Relaxed structures: Pnma LaCrO3(100) on P-4m2 AlGaAs2(112) [zincblende (110)]

1 cell of LaCrO3(100) on 1 of AlGaAs2(112), with [001] along [1-10]; the film is strained by +3.4% and +2.5% in the plane and −2.1% along its normal. The learned potential PET-MAD placed the film on the substrate, for up to three pairs of terminations. DFT then relaxed up to 6 Å on each side of the interface, with the rest of the substrate held and the rest of the film rigid, and the same atoms of each slab alone.

The interface (11 Al, 22 As, 14 Cr, 11 Ga, 14 La and 42 O atoms), relaxed in r2SCAN+rVV10:
114
Lattice="5.6511 0 0 0 8.0066 0 0 0 53.76" pbc="T T F"
As 4.044 1.961 6.868
As 4.072 5.956 6.877
Al 5.232 7.971 7.542
Ga 5.232 3.949 7.554
Ga 2.84 1.949 9.027
Al 2.84 5.964 9.001
As 1.424 3.96 9.126
As 1.417 7.957 9.112
As 4.22 1.963 11.094
Al 5.641 3.962 11.122
As 4.205 5.951 11.075
Ga 5.63 7.954 11.12
Al 2.825 1.95 13.103
As 1.413 3.95 13.101
Ga 2.825 5.953 13.103
As 1.413 7.957 13.105
As 4.238 1.955 15.102
Ga 0 3.959 15.104
As 4.238 5.963 15.106
Al 0 7.962 15.104
Ga 2.825 1.965 17.106
As 1.413 3.969 17.108
Al 2.825 5.968 17.106
As 1.413 7.968 17.104
As 4.238 1.974 19.11
Al 0 3.974 19.107
As 4.238 5.973 19.105
Ga 0 7.977 19.107
Al 2.825 1.98 21.109
As 1.413 3.979 21.107
Ga 2.825 5.983 21.109
As 1.413 7.987 21.111
As 4.278 1.964 23.092
Ga 0.02 3.983 23.119
As 4.252 5.98 23.123
Al 0.032 7.964 23.125
Ga 2.908 1.972 25.113
As 1.486 3.969 25.094
As 1.497 7.962 25.105
Al 2.93 5.954 25.192
Ga 0.017 0.027 27.026
Al 0.1 3.897 27.08
As 4.161 1.989 27.193
As 4.277 5.935 27.262
O 1.045 3.849 28.615
O 1.067 0.111 28.676
La 2.145 5.997 29.65
La 2.3 1.979 29.796
Cr 5.182 0.016 29.877
Cr 5.17 3.966 29.883
O 4.85 1.996 30.087
O 5.471 5.981 30.067
O 3.433 7.781 30.744
O 3.435 4.206 30.765
O 0.719 3.775 31.333
O 0.697 0.188 31.355
O 2.66 1.98 32.392
Cr 2.344 3.985 32.412
La 5.194 5.99 32.413
Cr 2.34 7.994 32.417
La 5.166 1.988 32.542
O 2.03 5.995 32.476
O 3.947 4.227 33.566
O 3.949 7.75 33.563
O 1.138 0.229 33.974
O 1.136 3.743 33.963
La 2.373 5.989 35.017
O 4.789 1.985 35.068
Cr 5.183 3.988 35.107
O 5.576 5.99 35.147
Cr 5.181 7.991 35.107
La 2.341 1.986 35.197
O 3.605 4.272 36.291
O 3.601 7.707 36.292
O 0.775 0.268 36.603
O 0.78 3.702 36.599
O 2.75 1.986 37.747
La 5.166 5.989 37.695
Cr 2.356 3.988 37.786
O 1.963 5.989 37.823
Cr 2.356 7.991 37.785
La 5.198 1.986 37.875
O 3.934 4.272 38.97
O 3.937 7.706 38.968
O 1.112 0.268 39.282
O 1.108 3.703 39.278
O 4.789 1.985 40.425
La 2.373 5.989 40.373
Cr 5.183 3.988 40.463
O 5.576 5.99 40.503
Cr 5.181 7.991 40.464
La 2.341 1.986 40.554
O 3.605 4.272 41.648
O 3.601 7.707 41.648
O 0.8 0.273 41.99
O 0.805 3.696 41.987
La 5.191 5.99 43.008
O 2.72 1.986 43.21
Cr 2.357 4.001 43.19
O 1.971 5.988 43.19
Cr 2.356 7.979 43.189
La 5.266 1.986 43.306
O 3.984 4.295 44.212
O 3.982 7.677 44.212
O 1.135 0.233 44.837
O 1.133 3.738 44.839
O 4.932 1.982 45.694
Cr 5.059 4.095 45.771
La 2.454 5.992 45.805
Cr 5.056 7.889 45.771
O 5.636 5.991 45.871
La 2.609 1.988 45.99
O 3.493 4.093 46.82
O 3.489 7.884 46.821

The strained slab of Pnma LaCrO3(100) alone (14 Cr, 14 La and 42 O atoms), relaxed in r2SCAN+rVV10:
70
Lattice="5.6511 0 0 0 8.0066 0 0 0 32" pbc="T T F"
O 1.468 0.088 7.059
O 1.472 3.874 7.058
La 2.324 5.986 7.891
Cr 5.496 0.04 8.039
O 5.027 1.979 7.975
Cr 5.497 3.919 8.039
La 2.468 1.98 8.052
O 5.615 5.984 8.093
O 3.712 4.213 9.045
O 3.711 7.752 9.044
O 0.822 0.24 9.609
O 0.825 3.719 9.609
La 5.238 5.985 10.525
O 2.831 1.979 10.617
Cr 2.49 3.981 10.629
O 2.122 5.983 10.616
Cr 2.489 7.985 10.628
La 5.272 1.981 10.774
O 4.061 4.256 11.797
O 4.059 7.71 11.796
O 1.267 0.239 12.175
O 1.269 3.72 12.177
La 2.499 5.983 13.224
O 4.916 1.979 13.275
Cr 5.31 3.981 13.314
Cr 5.307 7.985 13.314
La 2.467 1.98 13.404
O 0.051 5.984 13.354
O 3.732 4.266 14.498
O 3.727 7.701 14.499
O 0.902 0.262 14.81
O 0.907 3.696 14.806
La 5.292 5.983 15.902
O 2.876 1.98 15.954
Cr 2.483 3.982 15.993
O 2.09 5.983 16.03
Cr 2.483 7.985 15.992
La 5.324 1.98 16.082
O 4.061 4.266 17.177
O 4.063 7.7 17.175
O 1.239 0.262 17.489
O 1.234 3.697 17.485
O 4.916 1.979 18.631
La 2.499 5.983 18.58
Cr 5.31 3.981 18.67
O 0.051 5.984 18.71
Cr 5.307 7.985 18.671
La 2.467 1.98 18.761
O 3.732 4.266 19.855
O 3.727 7.701 19.855
O 0.927 0.267 20.197
O 0.931 3.69 20.194
La 5.317 5.983 21.215
O 2.846 1.98 21.417
Cr 2.483 3.995 21.397
O 2.097 5.982 21.397
Cr 2.482 7.973 21.396
La 5.393 1.98 21.513
O 4.11 4.289 22.419
O 4.109 7.671 22.419
O 1.261 0.227 23.044
O 1.26 3.732 23.046
O 5.058 1.976 23.901
Cr 5.185 4.088 23.977
La 2.58 5.986 24.012
Cr 5.183 7.883 23.978
O 0.111 5.985 24.078
La 2.735 1.982 24.197
O 3.62 4.087 25.027
O 3.616 7.878 25.028

The interface (11 Al, 22 As, 14 Cr, 11 Ga, 14 La and 42 O atoms), relaxed in r2SCAN+rVV10:
114
Lattice="5.6511 0 0 0 8.0066 0 0 0 53.76" pbc="T T F"
As 4.044 1.961 6.776
As 4.072 5.956 6.786
Ga 5.232 3.949 7.462
Al 5.232 7.971 7.45
Ga 2.84 1.949 8.935
Al 2.84 5.964 8.91
As 1.424 3.96 9.034
As 1.417 7.957 9.021
As 4.22 1.963 11.002
Al 5.641 3.962 11.03
As 4.205 5.951 10.983
Ga 5.63 7.954 11.028
Al 2.825 1.95 13.011
As 1.413 3.95 13.009
Ga 2.825 5.953 13.011
As 1.413 7.957 13.013
As 4.238 1.955 15.01
Ga 0 3.959 15.012
As 4.238 5.963 15.015
Al 0 7.962 15.012
Ga 2.825 1.965 17.014
As 1.413 3.969 17.016
Al 2.825 5.968 17.014
As 1.413 7.968 17.012
As 4.238 1.974 19.018
Al 0 3.974 19.016
As 4.238 5.973 19.014
Ga 0 7.977 19.016
Al 2.825 1.98 21.017
As 1.413 3.979 21.015
Ga 2.825 5.983 21.017
As 1.413 7.987 21.02
As 4.218 1.969 23.017
Ga 5.623 3.98 23.019
As 4.206 5.98 23.026
Al 5.631 7.972 23.02
Ga 2.745 1.981 24.977
Al 2.769 5.96 25.017
As 1.364 7.967 25.043
As 1.343 3.976 25.05
Ga 5.444 0.01 26.93
As 3.982 1.981 27.044
Al 5.507 3.921 27.011
As 4.04 5.948 27.069
O 0.474 0.091 28.743
O 0.508 3.862 28.676
Cr 2.077 0.014 29.825
Cr 2.085 3.945 29.823
La 5.155 5.995 29.81
La 4.994 1.966 29.886
O 2.385 1.979 30.02
O 1.881 5.983 29.986
O 3.781 4.172 30.828
O 3.793 7.796 30.83
O 0.923 3.793 31.327
O 0.941 0.159 31.353
O 4.636 1.979 32.437
Cr 4.951 3.975 32.446
La 2.155 5.982 32.377
La 2.138 1.981 32.528
O 5.268 5.981 32.489
Cr 4.953 7.989 32.451
O 3.364 4.231 33.591
O 3.361 7.733 33.591
O 0.521 0.23 33.979
O 0.528 3.725 33.97
La 4.931 5.982 35.031
O 2.514 1.98 35.083
Cr 2.123 3.98 35.122
Cr 2.12 7.984 35.121
La 4.963 1.979 35.212
O 1.728 5.982 35.161
O 3.703 4.265 36.306
O 3.698 7.7 36.306
O 0.872 0.263 36.614
O 0.877 3.697 36.617
La 2.138 5.982 37.71
O 4.554 1.979 37.761
Cr 4.947 3.981 37.799
O 5.34 5.983 37.837
Cr 4.947 7.983 37.8
La 2.106 1.978 37.889
O 3.367 4.266 38.983
O 3.369 7.699 38.984
O 0.545 0.262 39.292
O 0.54 3.697 39.297
O 2.514 1.98 40.439
La 4.931 5.982 40.388
Cr 2.123 3.98 40.478
O 1.728 5.982 40.517
Cr 2.12 7.984 40.478
La 4.963 1.979 40.568
O 3.703 4.265 41.663
O 3.698 7.7 41.662
O 0.813 3.658 41.875
O 0.864 0.351 42.038
La 2.188 5.853 43.139
Cr 4.907 7.983 43.118
Cr 5.003 4.022 43.164
O 5.423 6.106 43.206
O 4.607 1.948 43.275
La 2.078 1.993 43.339
O 3.328 7.727 44.267
O 0.841 3.793 44.351
O 3.7 4.388 44.473
O 0.648 0.27 45.154
La 4.91 6.048 45.823
O 1.871 5.896 45.927
Cr 2.29 7.789 45.891
La 4.747 2.061 45.96
O 2.464 2.379 46
Cr 1.637 4.024 46.034
O 5.638 4.006 46.93
O 3.809 7.931 46.89

The strained slab of Pnma LaCrO3(100) alone (14 Cr, 14 La and 42 O atoms), relaxed in r2SCAN+rVV10:
70
Lattice="5.6511 0 0 0 8.0066 0 0 0 32" pbc="T T F"
O 0.218 0.081 7.014
O 0.218 3.873 7.013
O 2.304 1.978 7.938
La 5.018 5.98 7.857
Cr 1.846 0.032 7.988
La 4.875 1.978 8.002
Cr 1.845 3.92 7.986
O 1.739 5.98 8.033
O 3.63 4.208 8.999
O 3.627 7.754 8.999
O 0.871 0.219 9.562
O 0.871 3.733 9.56
La 2.106 5.98 10.478
O 4.517 1.976 10.559
Cr 4.854 3.978 10.58
O 5.212 5.98 10.562
Cr 4.854 7.981 10.58
La 2.072 1.977 10.716
O 3.287 4.251 11.75
O 3.287 7.708 11.751
O 0.425 0.236 12.125
O 0.425 3.717 12.125
O 2.427 1.977 13.225
La 4.843 5.979 13.174
Cr 2.035 3.977 13.264
O 1.64 5.979 13.303
Cr 2.033 7.981 13.264
La 4.876 1.976 13.354
O 3.616 4.262 14.449
O 3.611 7.697 14.448
O 0.785 0.26 14.756
O 0.79 3.694 14.76
O 4.466 1.976 15.904
Cr 4.86 3.978 15.942
La 2.05 5.98 15.852
Cr 4.86 7.981 15.943
La 2.018 1.976 16.032
O 5.253 5.98 15.98
O 3.28 4.263 17.125
O 3.282 7.697 17.127
O 0.458 0.259 17.435
O 0.453 3.694 17.439
La 4.843 5.979 18.53
O 2.427 1.977 18.581
Cr 2.035 3.977 18.621
Cr 2.033 7.981 18.62
La 4.876 1.976 18.71
O 1.64 5.979 18.66
O 3.616 4.262 19.805
O 3.611 7.697 19.804
O 0.725 3.655 20.017
O 0.777 0.348 20.18
Cr 4.916 4.02 21.307
La 2.101 5.85 21.281
O 5.335 6.103 21.348
Cr 4.82 7.981 21.26
O 4.52 1.946 21.418
La 1.991 1.99 21.481
O 3.241 7.724 22.409
O 0.753 3.791 22.494
O 3.612 4.386 22.616
O 0.56 0.268 23.296
La 4.822 6.045 23.965
Cr 2.203 7.786 24.034
La 4.66 2.058 24.103
O 2.377 2.376 24.143
O 1.784 5.894 24.069
Cr 1.549 4.021 24.177
O 3.722 7.928 25.033
O 5.55 4.004 25.073
